Relaxed crystal structures

La3NiSi3 (Imm2), relaxed in r2SCAN:
{"group": "Imm2", "cell": {"a": 4.087, "b": 4.412, "c": 18.279}, "sites": [["La", "2a", 0, 0, 0], ["La", "2a", 0, 0, 0.364], ["La", "2b", 0, 0.5, 0.6788], ["Ni", "2b", 0, 0.5, 0.1119], ["Si", "2a", 0, 0, 0.5483], ["Si", "2a", 0, 0, 0.8159], ["Si", "2b", 0, 0.5, 0.236]]}

V3NiB3 (Cmcm), relaxed in r2SCAN:
{"group": "Cmcm", "cell": {"a": 3.069, "b": 8.08, "c": 10.372}, "sites": [["V", "8f", 0, 0.7084, 0.1063], ["V", "4c", 0, 0.9987, 0.25], ["Ni", "4a", 0, 0, 0], ["B", "8f", 0, 0.4087, 0.1075], ["B", "4c", 0, 0.287, 0.25]]}

Sc3NiPt3 (R-3), relaxed in r2SCAN:
{"group": "R-3", "cell": {"a": 12.277, "c": 5.438}, "sites": [["Sc", "18f", 0.2114, 0.1716, 0.2727], ["Pt", "18f", 0.2565, 0.2109, 0.7838], ["Ni", "3a", 0, 0, 0], ["Ni", "3b", 0, 0, 0.5]]}

NiRh3Al3 (R-3), relaxed in r2SCAN:
{"group": "R-3", "cell": {"a": 11.069, "c": 5.095}, "sites": [["Al", "18f", 0.2328, 0.1867, 0.3304], ["Rh", "18f", 0.239, 0.191, 0.8322], ["Ni", "3a", 0, 0, 0], ["Ni", "3b", 0, 0, 0.5]]}

V3NiB3 (Cmcm), relaxed in r2SCAN:
{"group": "Cmcm", "cell": {"a": 3.034, "b": 28.707, "c": 2.953}, "sites": [["V", "4c", 0, 0.5409, 0.25], ["V", "4c", 0, 0.9014, 0.25], ["V", "4c", 0, 0.1812, 0.25], ["Ni", "4c", 0, 0.2713, 0.25], ["B", "4c", 0, 0.9826, 0.25], ["B", "4c", 0, 0.6221, 0.25], ["B", "4c", 0, 0.3443, 0.25]]}

Ti3NiB3 (Cmcm), relaxed in r2SCAN:
{"group": "Cmcm", "cell": {"a": 3.235, "b": 29.999, "c": 3.031}, "sites": [["Ti", "4c", 0, 0.541, 0.25], ["Ti", "4c", 0, 0.8994, 0.25], ["Ti", "4c", 0, 0.1851, 0.25], ["Ni", "4c", 0, 0.2713, 0.25], ["B", "4c", 0, 0.9836, 0.25], ["B", "4c", 0, 0.6249, 0.25], ["B", "4c", 0, 0.3436, 0.25]]}

NiRh3Be3 (R-3), relaxed in r2SCAN:
{"group": "R-3", "cell": {"a": 10.415, "c": 4.752}, "sites": [["Be", "18f", 0.2356, 0.1862, 0.3242], ["Rh", "18f", 0.2389, 0.192, 0.8231], ["Ni", "3a", 0, 0, 0], ["Ni", "3b", 0, 0, 0.5]]}
